Relaxed structures from a DFT study of N on O's site in amorphous In-Ga-Zn oxide (In:Ga:Zn = 5:1:6)

They can include metastable forms and reference structures, such as a clean host or a free molecule. Learned potentials proposed many of the starting structures, and made any amorphous part.

A periodic cell (Ga6In30NO89Zn36, charge +1), relaxed in r2SCAN:
162
Lattice="12.7285 0 0 0 12.7285 0 0 0 12.7285" pbc="T T T"
In 4.839 4.993 0.27
O 0.076 5.452 0.324
O 8.224 5.945 0.328
O 5.235 7.143 0.28
Ga 12.426 7.309 0.316
O 11.694 2.436 0.362
Zn 11.211 4.36 0.352
In 6.974 10.509 0.543
Zn 3.969 1.22 0.899
O 11.753 9.944 0.885
Zn 9.265 7.394 1.039
O 2.72 5.563 1.152
O 3.339 8.988 1.201
O 2.091 1.175 1.326
O 9.662 0.949 1.45
In 10.665 11.747 1.411
Zn 1.261 12.088 1.471
O 8.676 11.059 1.687
O 5.755 1.315 1.761
In 8.207 4.302 1.762
Zn 5.131 8.402 1.829
O 10.256 4.119 2.025
O 6.014 4.561 2.033
O 0.483 7.764 1.975
O 12.291 0.173 2.219
In 7.744 0.489 2.156
In 0.954 5.552 2.303
O 6.346 9.765 2.399
In 11.214 2.141 2.463
Zn 1.925 9.011 2.539
O 9.98 8.022 2.695
Zn 11.772 9.03 2.778
O 0.276 3.397 2.872
Zn 8.838 9.641 2.975
O 1.327 10.85 2.958
O 7.827 2.622 3.084
In 1.847 2.069 3.255
O 5.087 7.166 3.304
In 5.684 2.764 3.375
O 8.08 5.775 3.421
O 3.616 3.1 3.459
Ga 6.241 5.789 3.462
O 10.721 10.818 3.576
O 12.02 6.055 3.676
Zn 12.531 11.902 3.944
O 7.663 12.357 4.005
In 10.005 6.271 4.086
O 4.634 11.895 4.064
O 1.763 5.693 4.209
O 2.846 9.005 4.291
O 10.459 1.419 4.353
In 6.399 10.681 4.386
O 1.617 0.385 4.514
Zn 9.131 2.91 4.493
In 2.796 11.177 4.467
Zn 9.485 12.481 4.546
Ga 4.317 8.028 4.747
O 5.506 4.741 4.813
Zn 0.564 7.155 4.849
O 12.516 8.895 4.837
O 8.367 9.604 4.849
In 12.642 4.346 4.862
In 3.281 4.547 4.972
O 10.578 4.226 5.066
O 5.856 1.884 5.25
O 1.465 2.987 5.369
O 5.7 8.94 5.532
Zn 4.964 0.262 5.649
In 10.471 9.82 5.56
O 9.98 7.568 5.8
O 12.181 11.503 5.834
O 3.81 6.682 5.887
Ga 1.712 1.281 6.155
Zn 7.907 8.233 6.155
O 8.372 3.478 6.253
O 6.017 11.516 6.429
O 9.585 11.751 6.397
O 0.175 5.902 6.463
In 0.691 9.972 6.524
O 2.452 11.117 6.548
Ga 6.91 2.45 6.593
O 3.48 1.092 6.808
Zn 10.383 3.42 6.811
In 5.524 5.608 6.757
O 7.497 6.493 7.01
O 3.215 4.396 7.067
In 11.292 0.159 7.181
In 11.334 7.032 7.338
Zn 2.868 7.458 7.364
Zn 5.53 9.786 7.355
O 0.487 1.041 7.479
O 11.388 9.242 7.497
In 7.789 11.688 7.488
O 5.863 3.623 7.608
O 7.49 1.045 7.654
Zn 4.013 2.734 7.689
Zn 8.428 4.948 7.701
Zn 1.439 4.979 7.691
O 1.392 8.551 7.756
O 7.571 9.483 7.763
O 10.459 1.928 7.944
O 10.375 5.135 7.901
Zn 3.26 12.094 8.042
O 4.546 8.107 8.273
N 5.214 6.787 8.549
O 0.399 3.764 8.824
O 2.148 6.349 8.939
Zn 7.103 7.275 8.863
O 4.687 11.054 8.987
O 11.006 11.839 8.967
In 8.694 1.791 9.143
Ga 11.257 10.046 9.18
O 8.094 3.786 9.302
O 2.62 0.582 9.449
In 0.946 1.865 9.405
O 11.872 6.894 9.459
O 4.088 3.356 9.562
In 11.551 4.768 9.598
In 3.937 5.459 9.591
Zn 6.102 3.42 9.665
Zn 8.028 9.709 9.715
In 1.207 8.088 9.809
O 7.638 11.652 9.752
Zn 4.737 9.289 10.009
O 8.449 6.633 10.206
O 9.871 9.277 10.152
O 0.044 9.84 10.2
O 6.54 8.612 10.28
O 6.497 1.561 10.376
Zn 10.231 7.341 10.483
In 5.622 12.247 10.524
Zn 11.31 12.632 10.703
O 9.704 1.158 10.799
O 3.126 8.833 10.907
O 0.302 0.629 11.019
Zn 3.553 2.256 11.039
Zn 2.179 12.449 11.095
In 8.357 4.716 11.204
O 6.18 5.002 11.176
O 10.461 4.47 11.275
Zn 8.642 12.295 11.337
O 1.713 2.928 11.414
O 3.309 5.618 11.495
O 4.048 0.435 11.765
In 6.965 7.277 11.823
O 5.349 10.596 11.932
O 0.985 7.96 11.954
O 10.297 11.519 11.995
Zn 0.32 9.978 12.121
Zn 10.101 9.566 12.207
Zn 1.821 4.613 12.289
In 6.42 1.925 12.445
O 10.744 7.578 12.405
Zn 3.516 10.27 12.419
Zn 9.858 2.014 12.507
O 1.799 11.217 12.513
Zn 0.683 1.799 12.623
O 4.57 2.948 12.649
In 3.018 7.418 12.551
O 8.156 3.085 12.656
O 8.212 8.847 12.701
O 7.233 12.635 12.652

A periodic cell (Ga6In30NO89Zn36, charge +1), relaxed in HSE06:
162
Lattice="12.7285 0 0 0 12.7285 0 0 0 12.7285" pbc="T T T"
Zn 11.215 4.342 0.34
In 4.865 4.99 0.253
O 0.074 5.443 0.335
O 8.211 5.934 0.324
O 5.249 7.13 0.279
Ga 12.431 7.297 0.294
O 11.682 2.417 0.358
In 6.984 10.517 0.566
O 11.729 9.935 0.806
Zn 3.955 1.227 0.895
Zn 9.265 7.389 1.008
O 2.71 5.577 1.147
O 3.341 8.962 1.192
O 2.076 1.18 1.343
In 10.656 11.729 1.401
O 9.661 0.934 1.452
Zn 1.262 12.091 1.481
In 8.198 4.295 1.746
O 8.687 11.048 1.708
O 5.747 1.32 1.762
Zn 5.13 8.396 1.837
O 10.236 4.077 2.001
O 6.008 4.562 2.035
O 0.474 7.778 1.957
In 7.745 0.499 2.14
O 12.26 0.143 2.224
In 0.953 5.563 2.296
In 11.204 2.122 2.449
O 6.301 9.806 2.394
Zn 1.942 9.011 2.544
O 9.958 7.976 2.68
Zn 11.754 8.996 2.717
O 0.265 3.38 2.868
Zn 8.904 9.652 3.007
O 1.353 10.851 2.963
O 7.808 2.629 3.067
In 1.839 2.072 3.266
O 5.157 7.185 3.33
In 5.678 2.756 3.37
O 8.099 5.717 3.443
O 3.615 3.081 3.487
Ga 6.26 5.772 3.469
O 10.829 10.638 3.51
O 12.028 6.054 3.659
Zn 12.522 11.836 3.927
O 7.633 12.374 3.979
In 10.014 6.288 4.083
O 4.633 11.89 4.093
O 1.764 5.669 4.194
O 10.42 1.492 4.349
O 2.901 9.024 4.27
In 6.401 10.689 4.386
O 1.621 0.39 4.508
Zn 9.114 3.024 4.45
In 2.801 11.18 4.474
Zn 9.322 12.709 4.718
In 12.639 4.344 4.832
O 5.495 4.751 4.821
Ga 4.349 8.038 4.753
Zn 0.576 7.128 4.86
O 12.575 8.865 4.917
O 8.395 9.638 4.868
In 3.284 4.548 4.966
O 10.583 4.273 5.058
O 5.885 1.896 5.248
O 1.437 2.982 5.366
O 5.71 8.971 5.543
In 10.501 9.851 5.544
Zn 4.977 0.28 5.649
O 9.984 7.572 5.791
O 12.154 11.48 5.831
O 3.816 6.697 5.883
Ga 1.714 1.278 6.145
Zn 7.934 8.263 6.185
O 8.382 3.484 6.258
O 6.051 11.546 6.433
O 9.573 11.803 6.424
O 0.162 5.882 6.462
In 0.694 9.957 6.54
O 2.416 11.136 6.537
Ga 6.917 2.467 6.602
O 3.479 1.101 6.803
Zn 10.392 3.432 6.787
In 5.517 5.615 6.756
O 3.2 4.395 7.042
O 7.482 6.505 7.024
In 11.327 0.138 7.202
In 11.329 7.027 7.316
Zn 2.879 7.456 7.377
Zn 5.552 9.814 7.355
O 0.502 1.033 7.48
O 11.379 9.237 7.494
In 7.785 11.706 7.53
O 5.867 3.636 7.607
O 7.521 1.072 7.669
Zn 4.014 2.749 7.679
Zn 1.422 4.959 7.694
Zn 8.427 4.954 7.692
O 1.443 8.592 7.796
O 7.581 9.52 7.772
O 10.497 1.925 7.903
O 10.372 5.132 7.894
Zn 3.241 12.099 8.039
O 4.562 8.071 8.283
N 5.188 6.761 8.547
O 0.387 3.755 8.854
O 2.137 6.337 8.938
Zn 7.074 7.225 8.893
O 4.679 11.05 8.985
O 11.032 11.824 8.971
In 8.766 1.831 9.1
Ga 11.257 10.029 9.177
O 8.097 3.779 9.305
O 2.61 0.589 9.449
In 0.945 1.859 9.403
O 11.852 6.886 9.431
O 4.085 3.368 9.552
In 11.539 4.777 9.586
In 3.918 5.452 9.591
Zn 6.103 3.396 9.671
Zn 8.012 9.701 9.724
In 1.213 8.081 9.807
O 7.611 11.645 9.764
Zn 4.732 9.274 9.995
O 8.44 6.621 10.224
O 9.866 9.278 10.152
O 0.038 9.81 10.193
O 6.532 8.587 10.283
O 6.431 1.535 10.405
Zn 10.225 7.343 10.479
In 5.594 12.24 10.527
Zn 11.296 12.63 10.709
O 9.69 1.172 10.777
O 3.135 8.826 10.92
O 0.292 0.638 11.006
Zn 3.562 2.261 11.034
Zn 2.169 12.463 11.105
In 8.353 4.708 11.206
O 6.19 4.976 11.179
O 10.455 4.463 11.256
Zn 8.612 12.326 11.326
O 1.722 2.928 11.42
O 3.331 5.616 11.499
O 4.025 0.431 11.77
In 6.973 7.282 11.835
O 0.997 7.927 11.937
O 5.367 10.618 11.946
O 10.263 11.545 11.996
Zn 0.35 9.966 12.104
Zn 10.104 9.576 12.194
Zn 1.834 4.615 12.292
O 10.749 7.553 12.394
Zn 3.531 10.26 12.429
In 6.408 1.919 12.453
Zn 9.84 2.001 12.509
In 3.03 7.407 12.547
O 1.807 11.214 12.519
Zn 0.677 1.808 12.614
O 8.139 3.077 12.649
O 4.572 2.953 12.653
O 8.203 8.855 12.698
O 7.245 12.645 12.696

A periodic cell (Ga6In30NO89Zn36, net moment 1 μB), relaxed in r2SCAN:
162
Lattice="12.7285 0 0 0 12.7285 0 0 0 12.7285" pbc="T T T"
O 8.215 2.986 0.021
O 5.233 7.119 0.224
In 4.827 4.99 0.312
O 0.084 5.443 0.343
Ga 12.442 7.298 0.295
O 11.719 2.378 0.425
Zn 11.26 4.306 0.421
O 8.287 5.88 0.357
In 7.036 10.434 0.447
Zn 3.976 1.199 0.941
Zn 9.179 7.437 1.003
O 12.045 10.045 1.051
O 2.747 5.573 1.153
O 3.364 8.966 1.189
O 9.01 10.507 1.311
O 2.101 1.144 1.352
In 10.763 11.694 1.445
O 9.735 0.841 1.499
Zn 1.292 12.014 1.496
O 5.765 1.378 1.729
In 8.245 4.32 1.803
Zn 5.184 8.347 1.784
O 0.485 7.707 1.942
In 7.744 0.649 2.08
O 10.298 4.083 2.09
O 6.019 4.565 2.068
O 12.371 0.145 2.306
In 1.004 5.55 2.339
O 6.328 9.793 2.276
In 11.258 2.101 2.518
Zn 1.895 8.966 2.459
O 10.004 7.963 2.677
Zn 11.788 8.955 2.798
O 0.295 3.37 2.903
Zn 8.86 9.624 3.01
O 1.494 10.811 3.024
O 7.868 2.618 3.063
In 1.842 2.012 3.295
In 5.705 2.771 3.393
O 5.149 7.192 3.354
Ga 6.26 5.775 3.505
O 8.095 5.773 3.463
O 3.635 2.976 3.594
O 10.655 10.862 3.615
O 7.82 12.117 3.648
O 12.112 6.099 3.718
O 4.605 12.135 3.872
Zn 12.641 11.897 4.009
In 10.064 6.259 4.074
O 1.827 5.538 4.25
In 6.304 10.751 4.211
O 2.32 8.4 4.312
O 10.477 1.405 4.396
In 2.99 11.045 4.445
Zn 9.172 2.902 4.51
Zn 9.515 12.447 4.467
O 1.623 0.338 4.575
Ga 4.038 7.853 4.674
O 5.528 4.641 4.804
Zn 0.743 7.239 4.829
O 12.407 8.956 4.843
O 8.12 9.541 4.775
In 12.641 4.373 4.895
O 4.65 9.566 4.983
O 6.063 1.708 5.133
O 10.566 4.306 5.104
In 3.3 4.434 5.099
O 1.416 2.97 5.423
Zn 4.859 0.335 5.56
In 10.525 9.872 5.577
O 10.044 7.629 5.774
O 12.235 11.548 5.892
O 4.035 6.601 6.022
O 8.285 3.441 6.145
Ga 1.631 1.281 6.18
Zn 8.154 8.222 6.161
O 5.978 11.541 6.301
O 9.553 11.716 6.337
O 0.196 5.971 6.453
In 0.738 9.977 6.495
Ga 7.001 2.256 6.57
O 2.655 11.015 6.57
O 3.43 1.079 6.777
In 5.762 5.306 6.786
Zn 10.067 3.673 6.917
Zn 4.676 10.235 6.946
O 7.457 6.62 6.978
In 11.207 0.243 7.153
O 3.169 4.308 7.193
In 11.403 7.116 7.34
O 0.455 1.022 7.545
Zn 3.096 7.551 7.466
O 11.427 9.283 7.532
In 7.72 11.53 7.471
O 5.844 3.288 7.58
O 7.6 0.894 7.669
Zn 1.414 5.058 7.67
O 1.446 8.541 7.697
O 7.775 9.421 7.744
Zn 3.986 2.622 7.793
O 10.421 2.047 7.917
O 10.306 5.323 7.988
O 4.609 8.652 7.983
Zn 3.17 12.273 8.106
Zn 6.376 7.841 8.293
Zn 8.393 5.652 8.427
N 5.581 6.046 8.785
O 0.403 3.858 8.861
O 2.19 6.423 8.904
O 10.975 11.885 8.936
O 4.585 11.314 9.037
In 8.698 1.81 9.156
Ga 11.247 10.1 9.205
In 0.868 1.945 9.448
O 8.11 3.827 9.355
O 2.585 0.748 9.503
In 3.801 5.305 9.523
O 11.928 6.965 9.493
O 4.155 3.254 9.632
Zn 6.144 3.466 9.645
In 11.548 4.856 9.629
Zn 8.02 9.594 9.743
In 1.216 8.157 9.777
O 7.634 11.561 9.814
Zn 4.67 9.455 9.853
O 6.428 8.574 10.136
O 8.593 6.509 10.218
O 9.884 9.315 10.195
O 0.068 9.912 10.194
O 6.581 1.57 10.388
Zn 10.271 7.413 10.542
In 5.673 12.29 10.545
Zn 11.345 12.642 10.675
O 9.718 1.144 10.804
O 3.135 8.873 10.846
O 0.313 0.65 11.042
Zn 3.508 2.241 11.099
Zn 2.202 12.489 11.11
O 10.553 4.365 11.319
In 8.459 4.625 11.329
O 6.286 4.913 11.335
Zn 8.708 12.244 11.331
O 1.682 2.954 11.446
O 3.311 5.598 11.465
In 6.87 7.112 11.559
O 4.083 0.445 11.8
O 1.002 7.949 11.922
O 5.376 10.616 11.89
O 10.427 11.52 11.988
Zn 0.328 9.996 12.12
Zn 1.82 4.639 12.31
Zn 9.944 9.617 12.303
In 6.401 1.971 12.424
Zn 3.568 10.279 12.413
Zn 9.913 1.921 12.542
In 3.058 7.434 12.469
O 10.762 7.704 12.451
O 8.047 8.65 12.498
O 1.854 11.226 12.504
Zn 0.717 1.778 12.673
O 4.536 2.956 12.685
O 7.328 12.61 12.721

A periodic cell (Ga6In30NO89Zn36, net moment 1 μB), relaxed in HSE06:
162
Lattice="12.7285 0 0 0 12.7285 0 0 0 12.7285" pbc="T T T"
O 8.196 2.994 0.01
O 7.332 12.612 0.019
O 5.239 7.113 0.222
In 4.852 4.994 0.297
Ga 12.446 7.288 0.288
O 11.703 2.357 0.415
Zn 11.262 4.288 0.413
O 0.08 5.436 0.359
O 8.289 5.871 0.36
In 7.04 10.442 0.458
Zn 3.969 1.216 0.935
Zn 9.18 7.433 1.001
O 12.022 10.042 1.041
O 2.745 5.582 1.156
O 3.354 8.947 1.178
O 9.005 10.493 1.332
O 2.093 1.148 1.372
In 10.742 11.685 1.438
O 9.718 0.826 1.496
Zn 1.291 12.014 1.508
O 5.766 1.389 1.733
In 8.245 4.315 1.798
Zn 5.175 8.344 1.784
O 0.476 7.711 1.932
In 7.738 0.655 2.1
O 10.282 4.039 2.071
O 6.02 4.574 2.067
O 6.261 9.839 2.248
O 12.345 0.11 2.299
In 1.004 5.571 2.334
In 11.252 2.079 2.5
Zn 1.906 8.957 2.473
O 9.997 7.949 2.688
Zn 11.774 8.942 2.786
O 0.281 3.351 2.893
Zn 8.878 9.62 3.045
O 1.512 10.808 3.039
O 7.852 2.625 3.054
In 1.841 2.035 3.301
In 5.704 2.781 3.389
O 5.191 7.215 3.372
Ga 6.275 5.779 3.5
O 8.11 5.757 3.466
O 3.638 2.977 3.602
O 10.643 10.827 3.647
O 12.105 6.097 3.708
O 7.807 12.127 3.66
O 4.622 12.167 3.879
Zn 12.641 11.889 4.011
In 10.065 6.267 4.089
O 1.806 5.489 4.236
In 6.287 10.748 4.193
O 2.315 8.322 4.285
O 10.461 1.399 4.359
In 2.992 11.126 4.437
Zn 9.178 2.908 4.49
Zn 9.51 12.432 4.48
O 1.621 0.353 4.564
Ga 4.041 7.863 4.664
O 8.025 9.511 4.747
O 5.525 4.663 4.8
Zn 0.74 7.217 4.831
In 12.642 4.366 4.865
O 12.433 8.956 4.866
O 4.595 9.6 4.946
O 6.058 1.756 5.148
O 10.582 4.315 5.096
In 3.305 4.442 5.083
O 1.395 2.961 5.41
Zn 4.897 0.351 5.571
In 10.584 9.875 5.609
O 10.048 7.648 5.779
O 12.254 11.53 5.907
O 4.04 6.619 6.013
O 8.319 3.422 6.145
Ga 1.634 1.288 6.175
Zn 8.153 8.237 6.171
O 5.981 11.54 6.301
O 9.567 11.695 6.352
O 0.188 5.968 6.451
In 0.771 9.96 6.493
O 2.645 11.04 6.547
Ga 7.013 2.279 6.578
O 3.431 1.089 6.775
In 5.755 5.336 6.771
Zn 10.099 3.654 6.903
Zn 4.648 10.247 6.909
O 7.464 6.609 6.997
In 11.232 0.21 7.179
O 3.154 4.306 7.155
In 11.401 7.1 7.339
O 0.463 1.024 7.542
Zn 3.125 7.549 7.488
O 11.449 9.258 7.546
In 7.716 11.538 7.462
O 5.865 3.329 7.578
O 7.602 0.904 7.673
Zn 1.404 5.047 7.672
O 1.489 8.571 7.728
O 7.789 9.443 7.742
Zn 4.003 2.651 7.765
O 10.433 2.013 7.898
O 10.324 5.304 7.986
O 4.617 8.689 7.969
Zn 3.175 12.298 8.111
Zn 6.376 7.86 8.3
Zn 8.417 5.634 8.425
N 5.483 6.096 8.73
O 0.396 3.849 8.883
O 2.192 6.412 8.906
O 11.015 11.86 8.946
In 8.725 1.814 9.136
O 4.562 11.334 9.064
Ga 11.263 10.075 9.216
In 0.866 1.939 9.447
O 8.116 3.808 9.368
O 2.575 0.766 9.51
In 3.787 5.292 9.548
O 11.919 6.952 9.485
O 4.157 3.26 9.617
Zn 6.149 3.438 9.649
In 11.55 4.858 9.633
Zn 8.02 9.608 9.736
In 1.229 8.15 9.781
Zn 4.668 9.459 9.841
O 7.62 11.568 9.808
O 6.435 8.575 10.144
O 8.588 6.5 10.216
O 9.886 9.311 10.197
O 0.071 9.88 10.212
O 6.556 1.553 10.412
Zn 10.265 7.412 10.548
In 5.661 12.289 10.551
Zn 11.334 12.635 10.688
O 9.707 1.147 10.792
O 3.146 8.856 10.852
O 0.305 0.658 11.033
Zn 3.517 2.246 11.09
Zn 2.199 12.501 11.12
O 10.545 4.384 11.31
In 8.45 4.632 11.329
O 6.288 4.951 11.313
Zn 8.685 12.259 11.325
O 1.692 2.954 11.46
O 3.32 5.594 11.48
In 6.877 7.126 11.564
O 4.072 0.451 11.807
O 1.012 7.922 11.917
O 5.388 10.636 11.899
O 10.399 11.524 11.995
Zn 0.356 9.98 12.136
Zn 1.829 4.636 12.33
Zn 9.947 9.615 12.308
In 6.405 1.952 12.438
Zn 3.579 10.266 12.417
Zn 9.886 1.913 12.545
In 3.066 7.424 12.47
O 10.766 7.696 12.455
O 8.043 8.655 12.509
O 1.862 11.226 12.513
Zn 0.71 1.784 12.668
O 4.562 2.968 12.674

A periodic cell (Ga6In30NO89Zn36, charge -1), relaxed in r2SCAN:
162
Lattice="12.7285 0 0 0 12.7285 0 0 0 12.7285" pbc="T T T"
O 4.299 3.023 0.02
O 8.315 2.964 0.079
O 5.254 7.116 0.208
Ga 12.461 7.307 0.305
O 11.749 2.378 0.439
Zn 11.296 4.3 0.436
In 4.739 5.028 0.418
O 0.104 5.454 0.36
O 8.315 5.899 0.378
In 7.056 10.415 0.463
Zn 3.988 1.208 0.907
Zn 9.218 7.45 1.03
O 12.161 10.096 1.11
O 2.735 5.623 1.159
O 3.372 8.967 1.184
O 2.103 1.112 1.348
O 9.08 10.443 1.299
O 9.768 0.816 1.492
In 10.788 11.676 1.451
Zn 1.272 11.979 1.491
O 5.813 1.511 1.578
In 8.279 4.333 1.824
Zn 5.181 8.345 1.788
In 7.733 0.692 1.922
O 0.49 7.706 1.956
O 10.335 4.102 2.112
O 6.029 4.571 2.088
O 12.384 0.155 2.332
O 6.347 9.766 2.284
In 1.001 5.554 2.361
In 11.268 2.098 2.524
Zn 1.904 8.965 2.463
O 10.036 7.961 2.702
Zn 11.814 8.973 2.83
O 0.31 3.371 2.912
O 7.895 2.621 3.048
Zn 8.881 9.622 3.018
O 1.514 10.806 3.041
In 1.844 1.986 3.282
O 5.14 7.171 3.346
In 5.731 2.758 3.37
Ga 6.27 5.769 3.538
O 8.104 5.783 3.479
O 7.818 12.138 3.508
O 3.652 2.933 3.59
O 10.667 10.866 3.622
O 12.121 6.099 3.748
O 4.605 12.153 3.841
Zn 12.641 11.899 4.024
In 10.07 6.27 4.109
In 6.322 10.794 4.183
O 1.837 5.525 4.266
O 2.326 8.382 4.311
O 10.485 1.41 4.398
Zn 9.474 12.47 4.403
Zn 9.184 2.903 4.512
In 3.005 11.053 4.456
O 1.631 0.327 4.584
Ga 4.048 7.851 4.676
O 5.515 4.629 4.812
O 8.127 9.582 4.774
In 12.642 4.366 4.918
Zn 0.749 7.241 4.857
O 12.407 8.965 4.86
O 4.666 9.572 4.956
O 6.125 1.642 5.064
O 10.567 4.316 5.142
In 3.298 4.387 5.095
O 1.421 2.954 5.414
Zn 4.843 0.356 5.542
In 10.502 9.901 5.592
O 10.015 7.656 5.777
O 12.23 11.565 5.906
O 4.044 6.629 6.045
O 8.258 3.445 6.119
Ga 1.625 1.269 6.189
Zn 8.103 8.271 6.195
O 5.977 11.559 6.277
O 9.543 11.778 6.284
Ga 6.997 2.228 6.533
O 0.184 5.983 6.472
In 0.733 10.004 6.505
O 2.676 11.013 6.578
O 3.428 1.076 6.769
In 5.724 5.282 6.81
Zn 4.732 10.215 6.922
Zn 9.995 3.701 6.961
O 7.391 6.675 6.966
In 11.165 0.285 7.137
O 3.167 4.307 7.182
In 11.364 7.125 7.336
O 0.415 1.056 7.53
O 5.802 3.204 7.508
Zn 3.096 7.597 7.463
O 11.415 9.291 7.528
In 7.727 11.567 7.468
O 7.599 0.902 7.669
Zn 1.432 5.084 7.679
O 1.433 8.553 7.692
O 7.876 9.514 7.719
Zn 3.962 2.606 7.838
O 10.367 2.065 7.947
O 10.219 5.377 8.003
O 4.601 8.693 8.018
Zn 3.257 12.276 8.121
Zn 6.194 7.618 8.409
Zn 8.256 5.686 8.479
O 0.376 3.872 8.815
N 5.792 5.728 8.89
O 2.22 6.446 8.903
O 10.963 11.883 8.91
O 4.657 11.391 9.109
In 8.628 1.792 9.218
Ga 11.216 10.099 9.198
In 0.847 1.966 9.437
O 8.181 3.826 9.402
O 2.563 0.77 9.465
Zn 6.158 3.738 9.52
In 3.859 5.36 9.513
O 11.92 6.968 9.486
O 4.142 3.276 9.642
In 11.515 4.855 9.583
Zn 7.987 9.584 9.681
In 1.212 8.171 9.768
O 7.66 11.565 9.826
Zn 4.712 9.54 9.884
O 6.43 8.529 10.137
O 9.86 9.298 10.188
O 0.042 9.912 10.187
O 8.578 6.495 10.295
O 6.613 1.61 10.445
Zn 10.278 7.405 10.554
Zn 11.367 12.631 10.642
In 5.75 12.353 10.674
O 9.749 1.12 10.806
O 3.137 8.9 10.818
O 0.322 0.653 11.033
Zn 3.463 2.26 11.071
Zn 2.214 12.5 11.082
O 10.613 4.401 11.332
Zn 8.755 12.209 11.338
O 1.622 2.984 11.413
In 8.525 4.603 11.37
O 3.319 5.637 11.459
O 6.332 4.585 11.606
In 6.919 7.117 11.613
O 4.043 0.464 11.785
O 1.002 7.962 11.914
O 5.37 10.585 11.897
O 10.499 11.491 11.983
Zn 0.307 10.017 12.107
In 6.312 2.442 12.323
Zn 1.828 4.658 12.285
Zn 9.919 9.616 12.27
In 3.062 7.476 12.43
Zn 3.56 10.308 12.413
Zn 9.966 1.886 12.535
O 10.784 7.731 12.461
O 8.06 8.643 12.523
O 1.85 11.232 12.48
Zn 0.743 1.77 12.67
O 7.352 12.478 12.688

A periodic cell (Ga6In30NO89Zn36, charge -1), relaxed in HSE06:
162
Lattice="12.7285 0 0 0 12.7285 0 0 0 12.7285" pbc="T T T"
O 4.313 3.034 0.01
O 8.309 2.976 0.073
O 5.265 7.105 0.197
Ga 12.467 7.295 0.301
O 11.734 2.363 0.43
Zn 11.297 4.286 0.432
In 4.75 5.03 0.411
O 0.106 5.446 0.377
O 8.31 5.896 0.381
In 7.06 10.421 0.476
Zn 3.985 1.223 0.893
Zn 9.221 7.448 1.029
O 12.142 10.087 1.105
O 2.741 5.62 1.159
O 3.366 8.945 1.171
O 9.083 10.424 1.322
O 2.097 1.118 1.36
In 10.772 11.665 1.448
O 9.756 0.802 1.491
Zn 1.275 11.981 1.501
O 5.819 1.524 1.569
In 8.28 4.331 1.821
Zn 5.176 8.334 1.786
In 7.727 0.692 1.936
O 0.489 7.703 1.948
O 10.323 4.069 2.101
O 6.026 4.578 2.091
O 12.363 0.126 2.322
O 6.289 9.801 2.261
In 1.009 5.565 2.356
In 11.265 2.08 2.506
Zn 1.915 8.955 2.473
O 10.033 7.943 2.714
Zn 11.806 8.957 2.821
O 0.302 3.354 2.903
O 7.88 2.628 3.035
Zn 8.904 9.616 3.051
O 1.534 10.803 3.051
In 1.844 2 3.281
In 5.73 2.763 3.358
O 5.176 7.186 3.36
Ga 6.281 5.766 3.542
O 8.116 5.766 3.484
O 7.804 12.152 3.521
O 3.655 2.928 3.591
O 10.66 10.842 3.65
O 12.12 6.095 3.739
O 4.615 12.171 3.847
Zn 12.642 11.893 4.026
In 10.074 6.27 4.122
In 6.31 10.791 4.167
O 1.827 5.486 4.253
O 2.326 8.32 4.288
O 10.475 1.409 4.362
In 3.009 11.106 4.449
Zn 9.472 12.46 4.412
Zn 9.191 2.909 4.49
O 1.622 0.344 4.574
Ga 4.053 7.856 4.668
O 5.505 4.65 4.818
O 8.058 9.565 4.754
In 12.645 4.363 4.891
Zn 0.748 7.225 4.856
O 12.429 8.969 4.878
O 4.627 9.594 4.93
O 6.114 1.684 5.07
O 10.586 4.323 5.142
In 3.298 4.378 5.079
O 1.408 2.954 5.404
Zn 4.87 0.367 5.547
In 10.551 9.907 5.619
O 10.021 7.668 5.778
O 12.246 11.552 5.922
O 4.053 6.654 6.047
O 8.286 3.427 6.112
Ga 1.625 1.279 6.183
Zn 8.105 8.286 6.203
O 5.978 11.556 6.274
O 9.56 11.765 6.295
Ga 7.005 2.248 6.533
O 0.178 5.985 6.47
In 0.756 9.994 6.505
O 2.67 11.028 6.555
O 3.424 1.086 6.766
In 5.701 5.311 6.811
Zn 4.71 10.217 6.893
Zn 10.015 3.678 6.954
O 7.387 6.68 6.98
O 3.161 4.312 7.148
In 11.18 0.26 7.166
In 11.358 7.108 7.333
O 0.413 1.069 7.522
O 5.82 3.235 7.502
Zn 3.115 7.604 7.481
O 11.43 9.266 7.538
In 7.723 11.577 7.453
O 7.591 0.907 7.665
Zn 1.424 5.074 7.68
O 1.469 8.591 7.724
O 7.897 9.54 7.715
Zn 3.98 2.633 7.816
O 10.355 2.031 7.941
O 10.226 5.361 8.004
O 4.618 8.712 8.015
Zn 3.259 12.3 8.123
Zn 6.196 7.623 8.422
Zn 8.264 5.676 8.477
O 0.365 3.864 8.835
N 5.758 5.742 8.88
O 2.218 6.442 8.901
O 11.004 11.857 8.918
O 4.635 11.406 9.129
In 8.616 1.791 9.214
Ga 11.23 10.073 9.207
In 0.842 1.962 9.434
O 8.178 3.816 9.415
O 2.549 0.786 9.465
Zn 6.155 3.779 9.518
In 3.85 5.366 9.525
O 11.907 6.955 9.476
O 4.142 3.293 9.628
In 11.512 4.858 9.584
Zn 7.99 9.602 9.672
In 1.218 8.164 9.772
O 7.648 11.574 9.821
Zn 4.711 9.546 9.878
O 6.439 8.534 10.143
O 9.863 9.292 10.191
O 0.043 9.879 10.204
O 8.565 6.49 10.301
O 6.614 1.58 10.473
Zn 10.27 7.402 10.562
In 5.739 12.35 10.675
Zn 11.353 12.626 10.654
O 9.736 1.121 10.796
O 3.143 8.886 10.824
O 0.313 0.661 11.021
Zn 3.468 2.272 11.056
Zn 2.211 12.513 11.089
O 10.605 4.431 11.327
Zn 8.732 12.223 11.338
O 1.627 2.983 11.417
In 8.52 4.608 11.374
O 3.322 5.64 11.463
O 6.335 4.576 11.602
In 6.931 7.138 11.618
O 4.035 0.475 11.779
O 1.01 7.935 11.909
O 5.379 10.603 11.904
O 10.477 11.495 11.992
Zn 0.336 10.001 12.121
In 6.316 2.449 12.32
Zn 1.837 4.655 12.293
Zn 9.924 9.615 12.277
In 3.069 7.468 12.425
Zn 3.57 10.295 12.416
Zn 9.941 1.874 12.539
O 10.79 7.723 12.467
O 8.059 8.652 12.535
O 1.859 11.232 12.486
Zn 0.734 1.777 12.662
O 7.364 12.463 12.724
